Relaxed surfaces of Ti3Re2AgCd (Cmmm)

Miller indices refer to the conventional cell with roughly a = 4.4 Å, b = 24.2 Å, c = 4.4 Å. A slab's termination, or an adsorbate's site, needn't be the most stable one. Unless it was free, the lattice is the bulk crystal's, which may come from another functional.

A (010) slab (2 Ag, 2 Cd, 4 Re and 6 Ti atoms), relaxed in r2SCAN:
14
Lattice="4.4865 0 0 0 4.498 0 0 0 24.2977" pbc="T T F"
Cd 2.243 0 7.191
Ag 0 2.249 7.393
Ti 0 0 9.19
Ti 2.243 2.249 9.19
Re 2.243 0 10.571
Re 0 2.249 10.584
Ti 0 0 12.149
Ti 2.243 2.249 12.149
Re 2.243 0 13.726
Re 0 2.249 13.714
Ti 0 0 15.108
Ti 2.243 2.249 15.108
Ag 0 2.249 16.904
Cd 2.243 0 17.106
